Relaxed point defects in Ba2TiO4 (P21/c)

Each is one defect in a periodic cell, named by the atoms that it adds and removes. Nearby atoms may have rearranged, and its site needn't be the most stable one. Unless it was free, the lattice is the bulk crystal's, which may come from another functional.

La in place of one Ba atom (Ba15LaO32Ti8, charge +1), loosely relaxed in r2SCAN:
56
Lattice="6.1478 -7.6821 0.0352 6.1478 7.6821 0.0352 0.6161 0 10.5391" pbc="T T T"
Ba 1.484 1.224 0.814
Ba 7.614 1.24 0.838
O 4.179 1.374 0.756
O 7.4 3.825 0.805
O 7.601 -3.855 0.905
Ti 7.833 -2.072 0.948
O 10.377 1.331 0.903
Ti 7.736 5.58 0.987
O 6.278 -1.301 1.503
O 6.223 6.453 1.625
O 3.045 -1.845 2.015
O 9.289 -1.62 2.001
Ba 4.822 3.825 2.083
Ba 4.942 -3.841 2.158
Ba 4.634 -0.005 3.213
La 10.73 -0.002 3.175
O 6.354 -5.957 3.306
O 6.468 2.037 3.361
O 9.498 2.308 3.751
O 3.163 2.47 3.779
Ti 1.673 1.613 4.405
Ti 7.92 1.643 4.397
O 5.266 5.339 4.389
Ba 8.042 -2.688 4.541
O 8.248 -0.121 4.499
Ba 8.034 5.038 4.54
O 5.347 -2.508 4.561
O 2.103 -0.108 4.648
O 10.896 0.105 5.736
O 7.495 -5.247 6.041
O 4.83 0.073 5.994
O 7.668 2.428 6.041
Ba 4.824 -5.039 6.127
Ti 11.161 -1.651 6.097
Ba 4.899 2.613 6.064
Ti 5.04 -1.704 6.186
O 9.641 -2.445 6.73
O 3.489 -2.47 6.783
O 6.44 5.672 7.139
O 6.438 -2.038 7.306
Ba 2.157 0.007 7.384
Ba 8.232 0.003 7.406
Ba 8.035 -3.824 8.522
O 3.729 1.853 8.523
Ba 8.023 3.863 8.523
O 9.869 1.791 8.683
O 6.661 -6.336 9.127
O 6.667 1.371 9.086
Ti 5.121 2.15 9.665
Ti 5.137 -5.561 9.753
O 2.522 -1.373 9.842
O 8.731 -1.404 9.811
Ba 5.262 -1.222 9.812
Ba 11.433 -1.194 9.813
O 5.4 3.923 9.835
O 5.437 -3.797 9.945

La in place of one Ba atom (Ba15LaO32Ti8, charge -1), loosely relaxed in r2SCAN:
56
Lattice="6.1478 -7.6821 0.0352 6.1478 7.6821 0.0352 0.6161 0 10.5391" pbc="T T T"
Ba 1.578 1.245 0.823
Ba 7.771 1.277 0.908
O 10.504 1.331 0.873
O 4.273 1.454 0.859
O 7.464 3.821 0.862
Ti 7.805 5.59 0.939
O 7.6 -3.846 0.965
Ti 7.848 -2.064 0.981
O 6.299 -1.257 1.479
O 6.305 6.51 1.479
O 3.138 -1.747 1.9
O 9.225 -1.593 2.121
Ba 4.878 3.926 2.128
Ba 4.905 -3.846 2.217
La 10.869 -0.037 3.074
Ba 4.765 0.028 3.326
O 6.385 -5.896 3.392
O 9.311 1.99 3.409
O 6.396 2.335 3.634
O 3.213 2.577 3.816
O 5.503 5.629 4.251
Ti 7.839 1.562 4.438
Ti 1.755 1.661 4.432
Ba 8.067 -2.56 4.622
O 5.284 -2.524 4.571
O 2.226 -0.063 4.593
O 7.299 -0.134 4.609
Ba 8.024 4.996 4.639
O 10.113 -0.081 5.304
Ba 4.818 -5.454 6.144
O 7.584 -5.244 6.088
Ti 11.143 -1.568 6.068
O 7.952 2.373 6.081
Ba 4.969 2.668 6.141
Ti 5.058 -1.744 6.235
O 4.71 0.031 6.188
O 9.732 -2.559 6.761
O 3.55 -2.527 6.863
O 6.516 5.329 6.902
O 6.498 -2.065 7.329
Ba 2.132 -0.066 7.377
Ba 8.235 -0.032 7.427
Ba 8.087 -3.84 8.524
Ba 8.074 3.82 8.488
O 3.75 1.807 8.682
O 9.908 1.796 8.768
O 6.715 1.375 9.142
O 6.775 -6.224 9.155
Ba 11.471 -1.182 9.557
Ti 5.183 2.174 9.74
Ti 5.218 -5.514 9.77
O 2.572 -1.425 9.767
O 8.794 -1.414 9.844
Ba 5.266 -1.187 9.813
O 5.443 3.955 9.846
O 5.463 -3.747 10.024

La in place of one Ba atom (Ba15LaO32Ti8, charge -3), loosely relaxed in r2SCAN:
56
Lattice="6.1478 -7.6821 0.0352 6.1478 7.6821 0.0352 0.6161 0 10.5391" pbc="T T T"
Ba 1.453 1.207 0.695
O 7.581 -3.893 0.824
O 4.185 1.411 0.773
O 7.343 3.815 0.788
Ti 7.813 -2.113 0.893
Ba 7.679 1.27 0.869
O 10.506 1.407 0.942
Ti 7.74 5.565 0.902
O 6.287 -1.292 1.474
O 6.274 6.454 1.561
O 3.125 -1.797 1.795
O 9.32 -1.687 1.845
Ba 4.867 3.848 2.106
Ba 4.959 -3.846 2.282
O 6.498 -5.975 3.089
La 10.781 -0.018 3.131
Ba 4.685 0.039 3.214
O 6.446 2.098 3.538
O 3.147 2.492 3.746
O 9.746 2.489 4.13
Ti 1.665 1.524 4.327
O 5.043 5.431 4.295
Ti 8.134 1.588 4.354
Ba 8.177 -2.693 4.484
O 5.449 -2.335 4.496
O 2.332 -0.145 4.517
Ba 7.893 4.981 4.582
O 8.632 -0.115 4.792
Ba 5.015 2.697 5.933
O 7.529 -5.287 5.982
O 4.857 0.072 6.099
O 7.642 2.512 6.052
Ti 5.036 -1.721 6.171
Ti 11.099 -1.53 6.173
Ba 4.898 -5.487 6.345
O 9.613 -2.68 6.597
O 3.461 -2.448 6.734
O 6.524 5.516 6.833
O 6.387 -2.088 7.341
Ba 2.12 -0.02 7.289
O 10.705 -0.164 7.359
Ba 8.113 0.015 7.447
Ba 8.05 -3.83 8.412
Ba 7.941 3.848 8.426
O 3.565 1.775 8.667
O 6.567 -6.21 9.022
O 6.508 1.381 9.015
O 9.664 1.936 8.988
O 2.422 -1.374 9.726
Ba 11.343 -1.115 9.684
Ti 5.034 2.195 9.658
O 5.323 3.981 9.725
Ti 5.093 -5.442 9.817
O 8.655 -1.443 9.75
Ba 5.212 -1.168 9.838
O 5.422 -3.688 10.048

La in place of one Ba atom (Ba15LaO32Ti8, charge -2, atomic moments summing to 0.6 μB), loosely relaxed in r2SCAN:
56
Lattice="6.1478 -7.6821 0.0352 6.1478 7.6821 0.0352 0.6161 0 10.5391" pbc="T T T"
Ba 1.455 1.229 0.721
O 4.166 1.449 0.787
O 7.366 3.837 0.839
O 7.563 -3.875 0.853
Ti 7.807 -2.097 0.89
Ba 7.676 1.282 0.867
Ti 7.752 5.59 0.904
O 10.474 1.416 0.954
O 6.291 -1.264 1.472
O 6.286 6.471 1.571
O 3.121 -1.768 1.814
O 9.297 -1.675 1.872
Ba 4.849 3.866 2.098
Ba 4.991 -3.805 2.256
O 6.462 -5.95 3.13
La 10.765 -0.04 3.123
Ba 4.663 0.037 3.223
O 6.486 2.081 3.494
O 3.164 2.503 3.775
O 9.599 2.555 3.986
Ti 1.666 1.547 4.335
O 5.025 5.458 4.266
Ti 8.086 1.607 4.386
Ba 8.187 -2.676 4.482
O 5.472 -2.34 4.497
O 2.296 -0.135 4.49
Ba 7.909 5.009 4.518
O 8.68 -0.091 4.814
O 7.505 -5.313 6.006
Ba 4.976 2.687 5.973
O 4.823 0.061 6.064
O 7.669 2.357 6.081
Ti 5.027 -1.733 6.168
Ti 11.112 -1.555 6.152
Ba 4.877 -5.506 6.316
O 9.617 -2.676 6.592
O 3.432 -2.451 6.686
O 6.518 5.413 6.779
Ba 2.094 -0.033 7.285
O 6.363 -2.061 7.37
O 10.775 -0.186 7.361
Ba 8.159 -0.02 7.477
Ba 8.03 -3.838 8.404
Ba 7.975 3.843 8.425
O 3.62 1.78 8.624
O 9.674 1.916 8.992
O 6.584 -6.195 9.055
O 6.556 1.359 9.073
O 8.68 -1.456 9.747
O 2.443 -1.392 9.72
Ba 11.357 -1.12 9.711
Ti 5.061 2.182 9.665
O 5.367 3.963 9.739
Ti 5.094 -5.447 9.822
Ba 5.221 -1.17 9.821
O 5.401 -3.693 10.05

La in place of one Ba atom (Ba15LaO32Ti8, atomic moments summing to 0.5 μB), loosely relaxed in r2SCAN:
56
Lattice="6.1478 -7.6821 0.0352 6.1478 7.6821 0.0352 0.6161 0 10.5391" pbc="T T T"
Ba 1.554 1.24 0.803
O 10.455 1.321 0.843
O 4.242 1.412 0.81
Ba 7.729 1.278 0.915
O 7.458 3.825 0.85
O 7.647 -3.843 0.982
Ti 7.853 -2.058 0.982
Ti 7.806 5.586 0.975
O 6.299 -1.278 1.513
O 6.311 6.491 1.572
O 3.123 -1.799 1.971
O 9.267 -1.558 2.067
Ba 4.836 3.876 2.114
Ba 4.916 -3.867 2.182
La 10.882 -0.048 3.15
O 6.401 -5.895 3.31
Ba 4.718 -0.007 3.293
O 9.395 2.015 3.526
O 6.407 2.189 3.491
O 3.22 2.488 3.83
O 5.341 5.478 4.333
Ti 1.711 1.633 4.411
Ti 7.848 1.583 4.425
Ba 8.029 -2.663 4.56
O 5.3 -2.564 4.593
O 2.09 -0.102 4.631
Ba 7.967 5.023 4.607
O 7.574 -0.163 4.685
O 10.515 0.072 5.494
O 7.845 2.457 6.041
O 7.489 -5.266 6.055
Ba 4.778 -5.152 6.092
O 4.703 0.043 6.094
Ba 4.954 2.636 6.093
Ti 5.06 -1.724 6.227
Ti 11.117 -1.606 6.151
O 9.678 -2.607 6.677
O 3.549 -2.514 6.851
O 6.533 5.516 6.968
O 6.482 -2.034 7.333
Ba 2.177 -0.028 7.386
Ba 8.28 -0.001 7.427
Ba 8.078 -3.834 8.519
Ba 8.048 3.853 8.515
O 3.764 1.828 8.603
O 9.917 1.869 8.679
O 6.75 -6.272 9.122
O 6.721 1.379 9.126
Ti 5.205 -5.524 9.734
Ba 11.462 -1.185 9.729
Ti 5.176 2.162 9.707
O 2.578 -1.394 9.815
O 8.761 -1.421 9.835
Ba 5.304 -1.199 9.818
O 5.438 3.941 9.847
O 5.515 -3.769 10.004

La in place of one Ba atom (Ba15LaO32Ti8, charge +1), relaxed in HSE06:
56
Lattice="6.1478 -7.6821 0.0352 6.1478 7.6821 0.0352 0.6161 0 10.5391" pbc="T T T"
O 4.161 1.381 0.726
Ba 1.479 1.243 0.804
Ba 7.613 1.266 0.821
O 7.389 3.835 0.79
O 7.599 -3.842 0.896
O 10.354 1.32 0.89
Ti 7.845 -2.075 0.961
Ti 7.732 5.571 0.999
O 6.295 -1.3 1.497
O 6.226 6.452 1.615
O 3.025 -1.877 2.04
O 9.294 -1.632 2.019
Ba 4.822 3.816 2.099
Ba 4.938 -3.851 2.166
Ba 4.632 -0.021 3.2
La 10.748 -0.004 3.189
O 6.362 -5.978 3.284
O 6.48 2.002 3.337
O 9.492 2.297 3.75
O 3.149 2.461 3.784
Ti 1.664 1.606 4.393
Ti 7.92 1.633 4.385
O 5.278 5.341 4.402
O 8.25 -0.118 4.513
Ba 8.058 -2.674 4.553
O 5.375 -2.516 4.582
Ba 8.031 5.062 4.564
O 2.106 -0.093 4.67
O 10.892 0.098 5.723
O 7.466 -5.249 6.01
O 4.832 0.056 5.97
O 7.657 2.419 6.014
Ba 4.907 2.59 6.041
Ba 4.81 -5.061 6.109
Ti 11.158 -1.644 6.094
Ti 5.054 -1.704 6.189
O 9.65 -2.438 6.725
O 3.506 -2.463 6.774
O 6.428 5.707 7.14
O 6.436 -2.012 7.323
Ba 2.158 0.019 7.403
Ba 8.226 0.017 7.422
Ba 8.037 -3.814 8.514
O 3.74 1.886 8.499
Ba 8.02 3.876 8.506
O 9.875 1.822 8.672
O 6.645 -6.336 9.141
O 6.656 1.379 9.094
Ti 5.115 2.164 9.652
Ti 5.127 -5.561 9.758
O 8.753 -1.405 9.835
Ba 5.264 -1.245 9.829
Ba 11.434 -1.213 9.819
O 2.539 -1.379 9.871
O 5.402 3.919 9.853
O 5.438 -3.814 9.969

La in place of one Ba atom (Ba15LaO32Ti8, charge -1), loosely relaxed in HSE06:
56
Lattice="6.1478 -7.6821 0.0352 6.1478 7.6821 0.0352 0.6161 0 10.5391" pbc="T T T"
Ba 1.568 1.258 0.804
O 4.255 1.46 0.845
O 7.46 3.83 0.844
O 7.591 -3.836 0.937
Ba 7.777 1.304 0.901
O 10.488 1.328 0.854
Ti 7.8 5.585 0.938
Ti 7.85 -2.068 0.985
O 6.312 -1.258 1.478
O 6.309 6.509 1.464
O 3.118 -1.778 1.916
O 9.221 -1.612 2.129
Ba 4.877 3.923 2.144
Ba 4.904 -3.858 2.237
La 10.876 -0.052 3.073
Ba 4.769 0.012 3.324
O 6.398 -5.922 3.377
O 9.313 1.969 3.414
O 6.388 2.319 3.617
O 3.204 2.582 3.829
O 5.526 5.654 4.252
Ti 7.83 1.564 4.429
Ti 1.756 1.663 4.425
O 5.301 -2.514 4.588
Ba 8.073 -2.534 4.631
O 7.299 -0.125 4.614
O 2.233 -0.039 4.615
Ba 8.019 5.039 4.656
O 10.118 -0.104 5.288
Ba 4.818 -5.51 6.137
O 7.551 -5.259 6.067
Ti 11.146 -1.586 6.073
O 7.935 2.378 6.067
Ba 4.968 2.644 6.132
Ti 5.055 -1.742 6.24
O 4.704 0.02 6.177
O 9.737 -2.561 6.762
O 3.554 -2.52 6.861
O 6.514 5.333 6.909
O 6.484 -2.038 7.343
Ba 2.139 -0.049 7.384
Ba 8.239 -0.022 7.442
Ba 8.085 -3.832 8.504
Ba 8.08 3.835 8.481
O 3.758 1.84 8.671
O 9.919 1.832 8.758
O 6.703 1.383 9.146
O 6.771 -6.218 9.157
Ba 11.465 -1.21 9.557
Ti 5.18 2.181 9.739
Ti 5.221 -5.514 9.766
O 2.591 -1.424 9.781
Ba 5.281 -1.21 9.837
O 8.817 -1.416 9.866
O 5.446 3.946 9.868
O 5.465 -3.762 10.038

La in place of one Ba atom (Ba15LaO32Ti8, charge -2, atomic moments summing to 0.7 μB), loosely relaxed in HSE06:
56
Lattice="6.1478 -7.6821 0.0352 6.1478 7.6821 0.0352 0.6161 0 10.5391" pbc="T T T"
Ba 1.447 1.248 0.709
O 7.555 -3.86 0.846
O 4.138 1.446 0.765
O 7.348 3.849 0.834
Ti 7.811 -2.095 0.898
Ba 7.667 1.307 0.872
Ti 7.738 5.589 0.906
O 10.452 1.413 0.951
O 6.299 -1.27 1.472
O 6.273 6.474 1.549
O 3.092 -1.789 1.831
O 9.301 -1.691 1.882
Ba 4.852 3.839 2.094
Ba 4.983 -3.817 2.281
O 6.468 -5.988 3.114
La 10.798 -0.072 3.145
Ba 4.658 0.034 3.21
O 6.49 2.053 3.494
O 3.135 2.497 3.769
O 9.584 2.575 4.001
O 5.04 5.446 4.249
Ti 1.656 1.544 4.332
Ti 8.101 1.606 4.387
Ba 8.213 -2.656 4.482
O 5.5 -2.322 4.506
O 2.296 -0.118 4.498
Ba 7.911 5.03 4.556
O 8.715 -0.073 4.807
O 7.474 -5.329 5.983
Ba 4.988 2.672 5.951
Ti 11.11 -1.55 6.149
O 4.822 0.057 6.05
O 7.635 2.361 6.08
Ti 5.045 -1.72 6.166
Ba 4.872 -5.572 6.295
O 9.619 -2.694 6.576
O 3.464 -2.447 6.685
O 6.536 5.459 6.777
Ba 2.117 -0.023 7.295
O 6.362 -2.032 7.382
O 10.753 -0.204 7.376
Ba 8.152 -0.006 7.487
Ba 8.043 -3.822 8.392
Ba 7.957 3.859 8.415
O 3.63 1.802 8.602
O 9.694 1.963 8.977
O 6.577 -6.181 9.068
O 6.552 1.359 9.09
O 2.465 -1.404 9.734
Ba 11.348 -1.143 9.686
Ti 5.057 2.179 9.658
O 5.359 3.948 9.748
Ti 5.095 -5.443 9.837
O 8.685 -1.452 9.765
Ba 5.224 -1.191 9.845
O 5.408 -3.704 10.075

La in place of one Ba atom (Ba15LaO32Ti8, atomic moments summing to 0.8 μB), loosely relaxed in HSE06:
56
Lattice="6.1478 -7.6821 0.0352 6.1478 7.6821 0.0352 0.6161 0 10.5391" pbc="T T T"
O 4.156 1.353 0.734
Ba 1.471 1.236 0.791
Ba 7.64 1.263 0.849
O 10.34 1.361 0.845
O 7.397 3.822 0.771
O 7.598 -3.85 0.897
Ti 7.818 -2.078 0.936
Ti 7.764 5.555 0.99
O 6.272 -1.296 1.479
O 6.27 6.43 1.612
O 9.262 -1.608 1.961
O 3.025 -1.915 2.072
Ba 4.812 3.826 2.108
Ba 4.935 -3.876 2.183
O 6.394 -5.968 3.238
Ba 4.623 -0.035 3.199
La 10.798 -0.091 3.283
O 6.477 1.997 3.349
O 3.153 2.426 3.755
O 9.452 2.359 3.779
O 5.08 5.427 4.309
Ti 1.661 1.59 4.375
Ti 7.913 1.645 4.416
Ba 8.139 -2.686 4.558
O 5.416 -2.514 4.573
O 2.109 -0.112 4.639
O 8.269 -0.103 4.586
Ba 7.925 5.072 4.55
O 11.098 0.178 5.591
O 4.812 0.045 5.947
O 7.495 -5.247 5.988
O 7.614 2.448 6.029
Ba 4.852 2.592 6.023
Ba 4.829 -5.067 6.088
Ti 5.046 -1.712 6.17
Ti 11.153 -1.62 6.214
O 9.639 -2.633 6.709
O 3.482 -2.465 6.734
O 6.407 -2 7.34
Ba 2.134 0.015 7.387
Ba 8.269 -0.013 7.423
O 6.413 5.785 7.355
Ba 8.058 -3.816 8.48
O 3.753 1.853 8.518
Ba 8.001 3.89 8.494
O 9.887 1.853 8.635
O 6.664 -6.306 9.136
O 6.677 1.373 9.117
Ti 5.135 -5.53 9.731
Ti 5.125 2.145 9.669
O 8.718 -1.416 9.804
Ba 5.293 -1.232 9.794
O 2.594 -1.368 9.881
Ba 11.426 -1.208 9.851
O 5.382 3.9 9.885
O 5.441 -3.785 9.969

La in place of one Ba atom (Ba15LaO32Ti8, charge -3), relaxed in HSE06:
56
Lattice="6.1478 -7.6821 0.0352 6.1478 7.6821 0.0352 0.6161 0 10.5391" pbc="T T T"
Ba 1.443 1.235 0.681
O 7.564 -3.876 0.809
O 4.167 1.417 0.757
O 7.336 3.84 0.799
Ti 7.808 -2.112 0.89
Ba 7.668 1.301 0.924
O 10.497 1.412 0.937
Ti 7.744 5.577 0.9
O 6.288 -1.301 1.475
O 6.277 6.465 1.524
O 3.103 -1.81 1.822
O 9.313 -1.726 1.85
Ba 4.879 3.834 2.109
Ba 4.957 -3.858 2.302
O 6.496 -6.006 3.084
La 10.788 -0.049 3.134
Ba 4.686 0.031 3.215
O 6.429 2.075 3.533
O 3.125 2.487 3.725
O 9.736 2.51 4.143
Ti 1.669 1.529 4.317
Ti 8.16 1.57 4.331
O 5.045 5.439 4.279
Ba 8.221 -2.664 4.476
O 5.496 -2.329 4.512
O 2.321 -0.128 4.513
Ba 7.911 4.962 4.617
O 8.684 -0.102 4.816
Ba 5.028 2.676 5.909
O 7.492 -5.317 5.959
O 4.844 0.056 6.077
O 7.591 2.555 6.054
Ti 5.053 -1.722 6.175
Ti 11.103 -1.529 6.165
Ba 4.888 -5.559 6.347
O 9.624 -2.699 6.576
O 3.476 -2.43 6.724
O 6.532 5.555 6.824
Ba 2.138 -0.014 7.28
O 6.377 -2.038 7.379
O 10.687 -0.202 7.383
Ba 8.113 0.041 7.457
Ba 8.053 -3.814 8.388
Ba 7.934 3.85 8.397
O 3.557 1.793 8.668
O 6.557 -6.182 9.028
O 6.481 1.379 9
O 9.674 1.974 8.991
O 2.478 -1.397 9.733
Ba 11.326 -1.131 9.688
Ti 5.025 2.188 9.652
O 5.326 3.961 9.735
Ti 5.091 -5.436 9.827
O 8.659 -1.449 9.758
Ba 5.229 -1.191 9.856
O 5.412 -3.698 10.078
